Relaxed structures: amorphous Hf58Zr42 oxynitride with 24% N

A learned potential made each cell by melting and quenching, and DFT then relaxed it at 0 K.

A cell of the glass, with its volume free (Hf21N16O50Zr16), relaxed in r2SCAN+rVV10:
103
Lattice="10.8689 0 0 0 10.8689 0 0 0 10.8689" pbc="T T T"
O 9.986 5.552 0.087
O 4.448 6.836 0.052
Zr 1.27 10.658 0.106
O 7.636 7.729 0.203
O 10.291 7.957 0.252
N 5.158 4.253 0.434
O 5.434 10.261 0.467
O 7.62 5.287 0.562
N 2.602 8.909 0.745
O 8.206 10.478 0.753
Hf 4.044 2.105 0.925
Hf 3.327 5.187 1.152
N 2.812 0.602 1.42
Hf 6.773 3.686 1.461
Zr 8.879 6.679 1.539
O 0.223 1.276 1.567
O 6.015 1.747 1.641
Hf 1.081 7.729 1.554
Zr 0.025 3.617 1.925
O 0.431 9.737 1.908
Zr 4.217 9.698 1.858
O 1.421 4.957 1.966
Hf 9.537 0.006 2.166
O 3.619 3.244 2.542
O 9.202 4.648 2.609
O 8.718 1.737 2.907
O 10.379 7.158 2.855
O 5.072 8.07 2.871
O 4.003 5.67 3.107
Hf 1.601 0.603 3.15
O 7.625 6.91 3.199
O 1.981 7.349 3.309
N 6.459 3.855 3.536
O 8.484 9.678 3.519
Zr 6.768 1.42 3.603
O 0.632 2.639 3.631
N 5.767 10.525 3.555
O 2.976 9.842 3.725
O 10.649 0.18 4.147
Hf 6.688 8.661 4.071
Zr 4.385 3.993 4.2
Hf 7.992 5.072 4.301
Zr 3.772 7.452 4.345
O 2.856 1.391 4.528
Hf 0.449 6.952 4.661
Zr 9.917 2.137 4.808
O 5.412 1.89 5.036
Zr 4.352 10.771 5.1
O 8.12 0.918 5.448
Hf 9.29 9.965 5.418
O 9.528 6.223 5.543
N 5.055 8.72 5.546
N 8.761 3.619 5.575
O 10.781 8.607 5.576
O 0.924 5.26 5.68
O 4.344 5.897 5.697
O 3.045 3.817 5.826
O 7.047 6.037 5.807
O 2.213 7.541 5.886
N 7.751 8.839 6.087
Hf 2.192 2.08 6.31
N 0.23 2.333 6.528
O 2.572 10.842 6.748
Zr 10.221 4.405 6.842
Zr 6.684 1.742 6.873
Zr 2.543 5.706 6.883
N 5.331 0.227 7.122
Hf 8.561 7.156 7.13
O 10.409 10.586 7.078
Zr 5.832 5.506 7.244
O 5.643 3.409 7.294
Zr 1.104 9.132 7.394
Hf 6.059 9.094 7.407
O 3.009 2.41 8.163
O 1.098 4.883 8.308
N 6.652 7.17 8.285
O 1.753 7.32 8.321
O 7.922 1.4 8.437
O 4.002 5.399 8.355
N 9.277 5.578 8.353
N 9.97 8.192 8.392
Hf 3.726 0.2 8.52
Zr 10.031 1.105 8.457
O 9.922 3.13 8.55
O 4.463 9.069 8.722
O 6.599 4.675 9.134
O 7.24 9.914 9.111
N 2.04 9.808 9.159
Hf 4.67 3.549 9.274
O 1.034 1.284 9.404
Hf 0.018 6.595 9.406
Hf 1.336 3.221 9.478
N 4.918 1.545 9.811
Hf 3.068 8.01 9.836
Hf 8.861 4.174 9.925
Hf 8.823 9.067 9.999
O 10.12 10.62 10.023
Hf 6.289 6.387 10.275
Zr 6.793 0.673 10.452
N 2.873 3.524 10.702
O 10.679 3.274 10.823
O 1.805 6.536 10.826
O 7.82 2.622 10.867

A cell of the glass, with its volume free (Hf22N16O50Zr15), relaxed in r2SCAN+rVV10:
103
Lattice="10.9925 0 0 0 10.9925 0 0 0 10.9925" pbc="T T T"
Hf 2.708 4.405 0.178
N 9.584 5.754 0.235
O 2.062 2.438 0.253
O 3.578 10.608 0.289
Hf 6.101 3.349 0.393
O 6.665 5.284 0.361
O 9.601 10.543 0.585
N 7.802 7.92 0.682
Hf 3.647 8.474 0.75
Zr 8.367 1.164 0.844
O 10.31 2.218 0.863
O 3.612 6.236 0.879
Zr 0.373 6.438 0.968
O 5.286 1.35 1.183
Hf 0.294 9.729 1.286
N 1.653 8.178 1.446
O 4.205 3.679 1.465
Hf 3.226 1.238 1.659
O 1.29 4.693 1.72
Hf 6.637 9.347 1.694
Hf 8.369 6.355 1.837
O 7.237 2.77 1.953
O 1.567 0.041 2.073
Hf 0.2 3.107 2.434
N 4.695 9.122 2.419
N 7.633 0.132 2.583
Zr 4.304 5.411 2.651
O 6.006 6.307 2.689
N 10.366 6.89 2.711
O 1.873 2.24 3.1
O 10.467 9.812 3.131
Zr 6.186 1.444 3.298
N 7.684 8.567 3.413
N 4.041 0.997 3.538
O 9.991 4.229 3.477
Hf 1.457 7.716 3.482
O 2.953 6.45 3.693
O 10.235 1.633 3.779
O 8.049 5.84 4.012
Zr 0.87 0.192 4.082
Hf 4.107 9.894 4.237
Zr 8.644 10.16 4.176
O 4.096 4.226 4.335
Hf 6.624 7.217 4.389
N 1.98 9.379 4.517
O 7.213 2.413 4.74
Hf 9.959 6.111 4.669
O 5.975 10.842 4.739
Hf 3.137 2.513 4.814
Hf 9.096 2.952 4.904
O 4.809 8.012 4.962
N 0.848 6.78 5.227
N 1.55 3.729 5.409
O 1.952 0.969 5.604
Zr 2.586 5.475 5.636
O 10.565 10.404 5.617
O 9.496 7.9 5.814
O 9.778 4.6 6.01
O 7.983 10.409 6.176
Zr 0.602 8.555 6.276
O 6.755 7.318 6.417
O 4.139 10.083 6.388
O 4.22 2.018 6.572
Hf 6.002 0.188 6.746
N 9.635 2.131 6.722
O 4.081 4.964 7.021
O 2.933 7.42 6.952
Hf 4.869 8.155 6.993
Hf 0.371 3.599 7.092
Hf 8.154 8.583 7.205
Hf 2.735 0.547 7.424
Hf 10.453 0.419 7.49
O 1.503 5.18 7.594
O 6.709 1.813 7.692
N 1.312 10.067 7.65
O 6.312 9.46 7.833
Zr 5.084 3.465 8.04
N 1.143 1.838 8.224
O 0.263 7.531 8.151
O 9.5 9.762 8.368
O 4.419 0.237 8.503
Zr 8.334 2.825 8.476
O 6.819 4.308 8.484
Zr 2.951 6.203 8.639
O 9.912 4.233 8.659
O 5.014 6.934 8.654
N 8.259 7.382 8.98
O 9.66 1.286 9.294
Zr 9.982 6.153 9.257
Hf 1.104 8.946 9.323
O 3.853 4.519 9.535
O 2.803 8.086 9.733
O 5.083 2.37 9.873
Zr 6.509 6.844 10.063
Hf 0.479 1.586 10.197
O 1.405 5.666 10.175
Zr 5.242 0.306 10.3
Zr 8.668 9.244 10.282
O 7.69 2.526 10.424
O 0.941 10.688 10.441
O 10.634 8.272 10.683
O 5.453 8.465 10.846
N 7.155 10.631 10.841

A cell of the glass, with its volume free (Hf21N16O50Zr16), relaxed in r2SCAN+rVV10:
103
Lattice="10.8141 0 0 0 10.8141 0 0 0 10.8141" pbc="T T T"
O 2.27 7.12 0.183
O 7.433 8.191 0.25
O 8.651 3.039 0.343
O 0.025 1.482 0.354
O 10.425 7.13 0.446
O 5.675 10.147 0.419
Zr 2.044 0.835 0.773
Hf 4.189 3.833 0.876
O 0.385 4.192 0.895
N 7.949 5.685 1.03
N 5.76 2.15 1.249
O 9.341 9.352 1.173
O 1.288 9.764 1.272
Zr 1.02 5.977 1.387
Zr 6.063 6.736 1.36
Hf 3.136 8.527 1.402
Hf 7.154 3.708 1.54
Hf 7.506 10.208 1.524
O 3.573 10.525 1.814
O 3.184 2.342 1.917
Zr 10.16 2.737 1.911
Zr 9.024 7.261 1.933
O 2.727 4.85 2.296
N 5.465 4.943 2.451
N 8.879 0.794 2.609
N 4.644 7.728 2.623
Hf 10.651 10.333 2.552
Hf 4.796 1.067 2.682
O 0.894 1.426 2.712
O 2.059 7.433 2.839
O 10.29 6.036 2.979
N 7.424 7.988 3.104
O 6.218 10.5 3.189
N 8.282 3.647 3.313
O 10.253 8.529 3.435
O 0.262 3.678 3.55
Zr 2.181 3.095 3.581
Hf 3.69 6.12 3.714
O 5.996 2.305 3.997
O 1.157 10.095 4.165
O 3.434 1.332 4.322
Zr 6.465 4.51 4.32
Zr 5.699 8.602 4.258
Hf 7.953 1.375 4.369
Zr 9.695 4.842 4.539
O 3.726 4.035 4.733
Zr 1.306 8.072 4.816
O 5.409 6.302 4.914
Zr 8.799 8.38 4.925
O 2.169 6.053 5.098
O 3.668 8.279 5.153
O 7.961 5.603 5.306
N 8.527 10.359 5.324
Zr 1.785 0.537 5.602
O 1.554 2.679 5.565
O 9.059 2.66 5.717
Zr 4.762 2.089 5.815
O 5.49 10.015 5.815
N 10.422 7.445 5.864
O 7.084 8.085 6.036
O 6.131 3.801 6.152
O 6.66 1.368 6.251
O 0.012 4.738 6.324
O 1.809 9.388 6.485
Hf 2.551 4.598 6.623
O 3.46 0.563 6.876
Hf 6.165 6.363 6.877
Hf 3.955 9.273 6.957
Hf 7.271 10.305 6.993
Hf 10.694 2.789 7.1
N 3.903 3.08 7.331
N 0.755 0.95 7.406
Hf 7.63 2.906 7.364
O 4.265 5.553 7.488
Hf 10.698 6.439 7.597
O 1.84 6.155 7.889
O 8.413 0.958 7.953
N 5.168 7.813 8.019
O 1.475 3.526 8.15
N 6.95 4.994 8.237
Hf 2.647 1.896 8.459
Zr 1.088 9.961 8.499
O 5.574 10.539 8.548
N 9.326 3.334 8.6
O 7.841 8.994 8.57
O 0.155 8.139 8.655
O 2.871 8.788 8.69
Hf 5.041 4.069 8.814
O 6.407 2.449 8.898
O 9.204 6.412 8.988
Zr 3.403 6.885 9.12
O 10.144 10.341 9.549
Hf 6.053 8.857 9.606
N 2.285 0.273 9.717
Hf 9.276 1.41 9.776
Hf 8.281 4.852 9.783
Zr 9.394 8.49 9.905
N 3.94 2.432 10.058
O 3.699 5.057 10.101
Hf 5.601 1.137 10.193
O 7.726 0.55 10.663
O 6.039 4.479 10.695
O 4.75 7.644 10.76

A cell of the glass, with its volume free (Hf20N14O47Zr14), relaxed in r2SCAN+rVV10:
95
Lattice="10.4601 0 0 0 10.4601 0 0 0 10.4601" pbc="T T T"
Zr 1.043 7.253 0.042
O 9.649 8.092 0.15
Hf 9.044 3.693 0.388
Hf 3.187 4.795 0.611
Zr 1.205 1.697 0.736
O 4.359 6.451 0.714
Hf 8.213 6.583 0.668
Hf 4.374 1.735 1.009
O 5.501 3.474 1.328
O 5.066 9.434 1.276
O 1.623 5.872 1.412
N 2.635 3.012 1.489
O 6.542 7.239 1.526
N 7.986 9.68 1.506
O 8.088 2.171 1.635
Zr 3.096 9.186 1.731
O 2.734 0.608 1.787
O 10.357 0.552 1.762
O 8.099 4.795 1.883
O 1.178 8.355 1.9
O 10.416 3.311 2.12
O 9.497 6.842 2.409
Zr 9.641 8.971 2.517
Zr 4.994 6.451 2.698
O 5.305 1.247 2.849
O 3.441 5.122 2.894
Zr 6.587 9.702 2.884
Hf 6.76 3.097 2.974
N 3.541 7.894 3.239
Hf 9.589 4.931 3.318
Zr 1.832 6.796 3.331
Hf 9.503 1.655 3.369
Hf 2.128 3.406 3.516
O 6.142 5.098 3.762
O 7.636 0.786 3.868
O 5.84 7.924 4.009
O 8.132 8.6 4.038
O 1.022 5.018 4.114
O 0.971 1.825 4.199
N 8.55 3.412 4.178
O 9.917 10.244 4.184
O 3.171 10.273 4.649
N 1.149 8.167 4.756
N 3.508 2.99 4.869
Hf 4.623 1.266 4.957
O 6.117 2.747 4.96
O 9.153 6.12 4.979
Zr 7.193 6.702 5.031
Hf 4.217 8.511 5.219
Zr 1.176 10.386 5.288
Hf 4.868 4.465 5.507
N 4.202 6.421 5.578
Zr 8.061 10.04 5.721
N 5.843 10.102 5.756
Zr 10.439 7.227 6.102
Zr 7.88 3.159 6.194
N 8.975 1.37 6.334
N 6.773 5.087 6.43
O 7.348 7.791 6.639
O 9.733 9.067 6.652
O 4.066 1.169 7.049
O 1.331 5.988 6.967
O 3.161 8.416 7.021
N 1.387 0.558 7.24
O 3.885 4.346 7.298
O 9.315 3.821 7.522
Hf 3.357 6.339 7.466
O 6.328 2.495 7.635
O 1.284 3.247 7.586
Hf 10.213 1.744 7.935
Hf 5.834 0.395 7.979
Hf 3.058 2.568 8.01
O 9.34 6.624 7.994
Hf 7.182 6.212 8.088
Hf 0.297 4.904 8.382
N 7.666 10.144 8.391
O 5.111 6.687 8.546
Zr 2.508 9.71 8.473
O 0.922 8.372 8.662
Hf 9.236 8.805 8.658
O 4.683 9.475 8.895
O 9.967 0.267 9.428
O 2.189 5.621 9.365
O 8.251 2.446 9.509
Hf 6.226 3.263 9.48
O 7.342 7.759 9.559
O 2.667 1.176 9.666
O 4.099 3.403 9.664
O 0.287 2.982 9.837
N 7.429 4.976 9.8
N 5.906 1.249 10.066
Hf 5.354 7.984 10.155
O 10.034 5.493 10.283
O 2.845 8.451 10.308
Zr 7.923 0.611 10.374

A cell of the glass, with its volume free (Hf21N16O48Zr15), relaxed in r2SCAN+rVV10:
100
Lattice="10.9116 0 0 0 10.9116 0 0 0 10.9116" pbc="T T T"
Zr 9.294 2.572 0.048
N 7.75 6.975 0.135
Hf 1.218 9.113 0.204
Zr 3.996 3.834 0.277
Zr 4.533 0.405 0.367
N 9.541 4.705 0.454
O 1.253 6.845 0.504
O 3.516 5.839 0.695
N 6.024 4.815 0.857
O 5.091 2.257 1.046
Hf 5.588 6.759 0.953
Zr 0.66 4.537 1.097
N 0.034 2.437 1.32
N 2.957 8.866 1.297
O 2.82 0.692 1.394
O 7.826 1.987 1.362
O 6.041 10.618 1.384
O 0.542 10.424 1.603
O 2.617 3.516 1.814
O 8.46 9.617 1.849
Hf 8.402 5.88 1.901
Hf 6.389 3.333 2.23
Hf 2.559 7.098 2.178
N 6.977 7.233 2.616
Zr 7.383 0.381 2.72
O 4.42 6.681 2.786
O 1.237 5.526 2.87
O 9.81 6.924 2.886
Hf 2.581 10.152 2.926
Zr 10.839 1.001 2.992
N 7.835 4.464 3.296
O 4.888 4.074 3.526
O 9.091 1.693 3.718
O 6.266 1.795 3.726
Zr 8.485 8.448 3.694
Zr 2.641 3.978 3.851
O 9.817 10.109 3.949
O 4.206 10.474 3.935
N 1.787 8.252 3.982
O 0.837 2.828 4.081
Hf 5.876 6.365 4.173
N 1.362 0.236 4.276
O 7.055 9.931 4.269
Hf 0.247 6.459 4.452
Hf 9.008 3.513 4.602
O 4.868 7.888 5.111
O 10.163 5.003 5.216
O 2.233 5.731 5.172
O 7.465 7.277 5.181
Hf 0.373 9.553 5.249
N 3.333 2.739 5.302
Hf 5.365 2.917 5.267
O 9.891 7.91 5.337
Hf 5.372 10.011 5.416
Zr 1.587 1.718 5.803
O 5.442 5.088 5.755
Hf 2.969 7.502 5.827
O 7.582 3.261 5.932
O 5.476 0.912 6.404
N 1.309 8.302 6.789
O 0.376 2.894 6.912
O 3.87 9.324 6.893
N 0.601 10.864 6.889
Zr 8.062 7.896 6.968
O 6.644 9.45 7.092
O 2.783 1.019 7.435
O 5.357 3.247 7.385
O 8.444 1.095 7.553
Hf 5.202 5.321 7.737
O 3.734 6.812 7.705
O 6.418 6.992 7.825
O 9.457 9.205 7.789
Hf 7.508 2.963 7.914
Hf 2.231 10.025 7.938
Zr 4.468 1.587 8.229
O 9.167 6.595 8.167
Zr 10.143 0.392 8.345
Zr 0.058 7.692 8.335
Hf 5.125 8.487 8.5
Hf 0.238 3.788 8.626
O 0.878 5.833 8.569
Zr 7.068 10.822 8.67
O 6.769 4.685 8.85
N 9.12 3.693 8.941
O 6.471 1.78 9.219
N 4.795 10.57 9.168
O 3.968 4.711 9.254
O 1.961 8.291 9.277
N 10.848 1.867 9.594
O 6.915 9.011 9.582
Hf 8.337 5.548 9.68
Zr 2.67 6.281 9.727
O 1.531 10.701 9.812
O 3.502 2.002 10.046
O 8.705 10.885 9.976
O 4.647 7.442 10.1
O 10.319 8.495 10.25
N 1.626 3.936 10.319
Hf 1.529 1.741 10.891
Hf 8.45 8.941 10.896

A cell of the glass, with its volume free (Hf20N14O47Zr14), relaxed in r2SCAN+rVV10:
95
Lattice="10.628 0 0 0 10.628 0 0 0 10.628" pbc="T T T"
Zr 1.278 2.215 0.045
O 5.433 0.753 0.311
O 0.803 8.031 0.341
Hf 7.578 0.187 0.483
Hf 6.225 6.058 0.614
O 10.493 3.333 0.77
Zr 9.81 6.643 0.763
Zr 5.631 2.727 0.941
Hf 3.342 4.735 0.874
Zr 0.11 9.865 1.046
N 1.552 5.86 1.12
O 3.343 9.36 1.108
O 7.177 4.282 1.249
O 6.714 9.243 1.399
O 4.244 6.575 1.458
Hf 8.663 3.065 1.561
O 1.344 0.91 1.661
N 9.313 0.566 1.781
O 2.172 3.382 2.004
O 9.454 5.274 2.084
Zr 2.444 7.564 2.069
O 9.474 8.211 2.192
O 6.979 1.873 2.303
N 4.698 4.203 2.446
O 6.816 6.617 2.443
O 4.291 1.679 2.489
Hf 3.059 0.028 2.689
Zr 0.663 4.598 2.726
N 1.336 9.33 2.898
Zr 7.551 8.435 3.001
Hf 10.576 1.139 3.309
N 9.77 3.001 3.465
Zr 5.237 5.828 3.639
O 1.004 6.63 3.624
N 4.728 9.93 3.551
Hf 5.933 0.95 3.797
Hf 3.459 3.191 3.823
O 3.622 7.241 3.905
O 7.511 10.247 3.971
O 1.96 1.438 4.157
Hf 0.169 8.386 4.281
O 1.768 4.319 4.439
O 6.344 7.563 4.717
O 8.823 8.134 4.833
O 10.159 10.556 4.922
N 4.861 2.114 5.126
N 4.166 4.815 5.102
N 7.057 4.824 5.081
Zr 4.728 8.746 5.181
Hf 8.867 3.471 5.279
O 7.753 1.784 5.514
Zr 2.37 6.121 5.47
O 1.39 8.066 5.783
Zr 7.85 6.572 5.917
Hf 8.232 10.334 5.87
O 9.58 5.487 6.026
O 3.336 10.206 5.957
Hf 5.611 3.786 6.13
Zr 1.342 1.538 6.163
O 6.09 10.18 6.191
N 10.555 2.888 6.32
N 3.824 7.508 6.651
Hf 4.636 0.851 6.929
O 3.013 2.251 7.115
O 1.062 10.591 7.33
N 1.719 5.413 7.399
O 8.634 8.812 7.384
Hf 2.473 8.996 7.424
O 8.926 0.678 7.637
O 6.71 6.853 7.577
O 5.849 2.259 7.745
O 8.401 3.872 7.725
Hf 10.452 4.516 7.708
O 4.709 4.672 7.722
Hf 2.892 3.881 8.339
Hf 4.627 6.636 8.306
O 0.715 8.271 8.329
Zr 7.744 2.159 8.385
Hf 10.168 9.904 8.48
O 3.885 10.383 8.504
O 0.966 3.203 8.863
Hf 7.481 8.165 9.055
O 3.149 8.04 9.156
O 6.723 10.013 9.297
O 10.33 5.813 9.444
Hf 1.511 6.74 9.445
O 3.174 5.565 9.564
N 5.631 7.623 9.844
O 0.527 0.378 9.939
O 3.166 2.96 10.248
O 9.055 9.378 10.179
Zr 4.728 9.542 10.179
N 7.796 2.144 10.383
O 5.226 4.489 10.444
O 8.024 6.746 10.45
